Relaxed structures: Fm-3m Pt(111) on P63/mmc Ta4AlC3(0001)

9 cells of Pt(111) on 7 of Ta4AlC3(0001), with [01-1] along [5-4-10]; the film is strained by −1.2% and −1.2% in the plane and +1.8% along its normal. The learned potential PET-MAD placed the film on the substrate, for up to three pairs of terminations. DFT then relaxed up to 6 Å on each side of the interface, with the rest of the substrate held and the rest of the film rigid, and the same atoms of each slab alone.

The interface (Al7C21Pt54Ta28), relaxed in r2SCAN+rVV10:
110
Lattice="-1.5592 8.102 0 -6.2369 -5.4013 0 0 0 38.4" pbc="T T F"
Al -6.237 -1.805 7.354
Al -3.118 -1.805 7.354
Al -4.677 0.896 7.354
Al -1.559 0.896 7.354
Al -6.237 3.597 7.354
Al -3.118 3.597 7.354
Al -1.559 6.297 7.354
Ta -4.681 -2.697 9.548
Ta -6.241 0.004 9.548
Ta -3.122 0.004 9.548
Ta -0.004 0.004 9.548
Ta -4.681 2.705 9.548
Ta -1.563 2.705 9.548
Ta -3.122 5.405 9.548
C -6.239 -3.6 10.741
C -4.68 -0.899 10.741
C -1.561 -0.899 10.741
C -6.239 1.801 10.741
C -3.12 1.801 10.741
C -4.68 4.502 10.741
C -1.561 4.502 10.741
Ta -6.238 -1.801 12.027
Ta -3.12 -1.801 12.027
Ta -4.679 0.899 12.027
Ta -1.56 0.899 12.027
Ta -6.238 3.6 12.027
Ta -3.12 3.6 12.027
Ta -1.56 6.3 12.027
C -4.681 -2.706 13.343
C -6.237 -0.007 13.342
C -3.12 -0.005 13.349
C -7.792 2.694 13.344
C -4.677 2.693 13.344
C -1.563 2.694 13.345
C -3.119 5.4 13.339
Ta -6.259 -3.599 14.687
Ta -4.69 -0.909 14.68
Ta -1.555 -0.907 14.677
Ta -6.243 1.779 14.683
Ta -3.134 1.798 14.696
Ta -4.677 4.498 14.678
Ta -1.57 4.501 14.665
C -3.116 -1.802 15.94
C -6.238 3.601 15.907
C -6.238 -1.826 15.956
C -4.662 0.881 15.995
C -1.563 0.901 15.982
C -3.148 3.593 15.967
C -1.551 6.316 15.986
Ta -6.221 -5.363 17.171
Ta -4.636 -2.733 17.159
Ta -6.245 -0.049 17.16
Ta -3.09 -0.046 17.164
Ta -4.751 2.673 17.176
Ta -1.583 2.736 17.165
Ta -3.099 5.382 17.157
Pt -6.36 3.735 19.336
Pt -1.727 4.645 19.348
Pt -2.892 -2.505 19.386
Pt -5.446 -1.599 19.395
Pt -5.897 1.131 19.433
Pt -2.364 7.273 19.44
Pt -1.143 1.829 19.49
Pt -3.694 2.869 19.48
Pt -3.356 0.188 19.659
Pt -5.879 -3.129 21.791
Pt -6.426 -0.408 21.806
Pt -6.964 2.279 21.784
Pt -2.218 3.171 21.827
Pt -4.851 4.073 21.766
Pt -2.789 5.845 21.814
Pt -3.84 -1.342 21.854
Pt -1.74 0.457 21.88
Pt -4.358 1.41 21.877
Pt -4.336 -2.8 24.125
Pt -4.861 -0.086 24.145
Pt -0.179 0.812 24.129
Pt -5.389 2.619 24.13
Pt -0.684 3.514 24.136
Pt -3.297 4.396 24.133
Pt -1.222 6.211 24.132
Pt -2.26 -1.008 24.151
Pt -2.775 1.712 24.155
Pt -5.391 -1.629 26.426
Pt -3.312 0.172 26.426
Pt -5.911 1.072 26.426
Pt -1.233 1.972 26.426
Pt -3.832 2.872 26.426
Pt -6.431 3.773 26.426
Pt -1.753 4.673 26.426
Pt -4.352 5.573 26.426
Pt -2.273 7.374 26.426
Pt -5.911 -3.127 28.716
Pt -3.832 -1.327 28.716
Pt -6.43 -0.427 28.716
Pt -1.753 0.474 28.716
Pt -4.351 1.374 28.716
Pt -6.95 2.274 28.716
Pt -2.272 3.174 28.716
Pt -4.871 4.074 28.716
Pt -2.792 5.875 28.716
Pt -4.354 -2.825 31.046
Pt -2.275 -1.024 31.046
Pt -4.873 -0.124 31.046
Pt -0.196 0.776 31.046
Pt -2.795 1.676 31.046
Pt -5.393 2.577 31.046
Pt -0.716 3.477 31.046
Pt -3.314 4.377 31.046
Pt -1.235 6.178 31.046

The strained slab of Fm-3m Pt(111) alone (Pt54), relaxed in r2SCAN+rVV10:
54
Lattice="-1.5592 8.102 0 -6.2369 -5.4013 0 0 0 25.6" pbc="T T F"
Pt -4.761 -4.022 7.057
Pt -2.682 -2.222 7.057
Pt -5.281 -1.322 7.057
Pt -0.603 -0.422 7.057
Pt -3.202 0.479 7.057
Pt -5.801 1.379 7.057
Pt -1.123 2.279 7.057
Pt -3.722 3.179 7.057
Pt -1.643 4.98 7.057
Pt -5.838 -2.933 9.38
Pt -3.759 -1.132 9.38
Pt -6.358 -0.232 9.38
Pt -1.68 0.668 9.38
Pt -4.279 1.568 9.38
Pt -6.877 2.469 9.38
Pt -2.2 3.369 9.38
Pt -4.798 4.269 9.38
Pt -2.719 6.07 9.38
Pt -6.389 -4.527 11.66
Pt -4.31 -2.727 11.66
Pt -6.909 -1.827 11.66
Pt -2.231 -0.926 11.66
Pt -4.83 -0.026 11.66
Pt -7.429 0.874 11.66
Pt -2.751 1.774 11.66
Pt -5.35 2.674 11.66
Pt -3.271 4.475 11.66
Pt -5.388 -1.638 13.943
Pt -3.309 0.163 13.943
Pt -5.907 1.063 13.943
Pt -1.23 1.963 13.943
Pt -3.828 2.863 13.943
Pt -6.427 3.764 13.943
Pt -1.749 4.664 13.943
Pt -4.348 5.564 13.943
Pt -2.269 7.364 13.943
Pt -5.907 -3.136 16.233
Pt -3.828 -1.336 16.233
Pt -6.427 -0.436 16.233
Pt -1.749 0.464 16.233
Pt -4.348 1.365 16.233
Pt -6.947 2.265 16.233
Pt -2.269 3.165 16.233
Pt -4.868 4.065 16.233
Pt -2.789 5.866 16.233
Pt -4.35 -2.834 18.563
Pt -2.271 -1.033 18.563
Pt -4.87 -0.133 18.563
Pt -0.192 0.767 18.563
Pt -2.791 1.667 18.563
Pt -5.39 2.568 18.563
Pt -0.712 3.468 18.563
Pt -3.311 4.368 18.563
Pt -1.232 6.168 18.563

The interface (Al7C21Pt54Ta28), relaxed in r2SCAN+rVV10:
110
Lattice="-1.5592 8.102 0 -6.2369 -5.4013 0 0 0 38.4" pbc="T T F"
Ta -6.236 -5.398 7.484
Ta -4.676 -2.697 7.484
Ta -6.236 0.004 7.484
Ta -3.117 0.004 7.484
Ta -4.676 2.704 7.484
Ta -1.558 2.704 7.484
Ta -3.117 5.405 7.484
C -6.234 -1.797 8.686
C -3.116 -1.797 8.686
C -4.675 0.903 8.686
C -1.557 0.903 8.686
C -6.234 3.604 8.686
C -3.116 3.604 8.686
C -1.557 6.305 8.686
Ta -6.233 -3.599 9.968
Ta -4.673 -0.898 9.968
Ta -1.555 -0.898 9.968
Ta -6.233 1.803 9.968
Ta -3.114 1.803 9.968
Ta -4.673 4.503 9.968
Ta -1.555 4.503 9.968
C -4.676 -2.701 11.294
C -6.235 0 11.294
C -3.116 0 11.294
C -7.794 2.7 11.294
C -4.676 2.7 11.294
C -1.557 2.7 11.294
C -3.116 5.401 11.294
Ta -6.231 -1.809 12.628
Ta -3.104 -1.796 12.623
Ta -4.659 0.902 12.628
Ta -1.551 0.9 12.637
Ta -6.236 3.604 12.623
Ta -3.106 3.593 12.622
Ta -1.557 6.31 12.627
C -6.236 -3.611 13.932
C -4.667 -0.89 13.888
C -1.566 -0.893 13.931
C -6.247 1.802 13.888
C -3.107 1.807 13.931
C -4.676 4.501 13.888
C -1.55 4.493 13.887
Ta -6.227 -5.393 15.134
Ta -4.656 -2.676 15.085
Ta -6.233 0.002 15.088
Ta -3.112 -0.003 15.133
Ta -4.704 2.706 15.083
Ta -1.563 2.707 15.134
Ta -3.105 5.371 15.082
Al -4.841 -4.148 17.383
Al -2.728 -1.846 17.385
Al -5.467 -1.393 17.394
Al -5.426 1.359 17.4
Al -3.348 3.27 17.384
Al -1.593 5.419 17.394
Al -1.552 0.895 17.459
Pt -4.196 -2.417 19.34
Pt -5.169 2.982 19.346
Pt -3.131 4.83 19.34
Pt -6.242 -4.218 19.438
Pt -6.819 -1.492 19.421
Pt -2.087 -0.594 19.445
Pt -4.665 0.251 19.436
Pt -7.249 1.226 19.43
Pt -2.587 2.086 19.434
Pt -4.67 -3.888 21.78
Pt -2.605 -2.097 21.783
Pt -5.201 -1.199 21.799
Pt -0.519 -0.289 21.818
Pt -3.119 0.612 21.82
Pt -5.707 1.518 21.798
Pt -1.038 2.418 21.815
Pt -3.639 3.321 21.781
Pt -1.57 5.121 21.798
Pt -5.717 -2.689 24.113
Pt -3.643 -0.887 24.104
Pt -6.24 0.015 24.109
Pt -1.561 0.914 24.122
Pt -4.156 1.821 24.11
Pt -6.755 2.715 24.106
Pt -2.08 3.618 24.107
Pt -4.68 4.516 24.104
Pt -2.604 6.314 24.112
Pt -6.261 -4.25 26.396
Pt -4.182 -2.45 26.396
Pt -6.781 -1.55 26.396
Pt -2.103 -0.65 26.396
Pt -4.702 0.251 26.396
Pt -7.3 1.151 26.396
Pt -2.623 2.051 26.396
Pt -5.221 2.951 26.396
Pt -3.142 4.752 26.396
Pt -4.701 -3.949 28.686
Pt -2.622 -2.148 28.686
Pt -5.221 -1.248 28.686
Pt -0.543 -0.348 28.686
Pt -3.142 0.552 28.686
Pt -5.741 1.453 28.686
Pt -1.063 2.353 28.686
Pt -3.662 3.253 28.686
Pt -1.583 5.053 28.686
Pt -5.743 -2.746 31.016
Pt -3.664 -0.945 31.016
Pt -6.263 -0.045 31.016
Pt -1.585 0.855 31.016
Pt -4.184 1.755 31.016
Pt -6.783 2.655 31.016
Pt -2.105 3.556 31.016
Pt -4.704 4.456 31.016
Pt -2.625 6.256 31.016
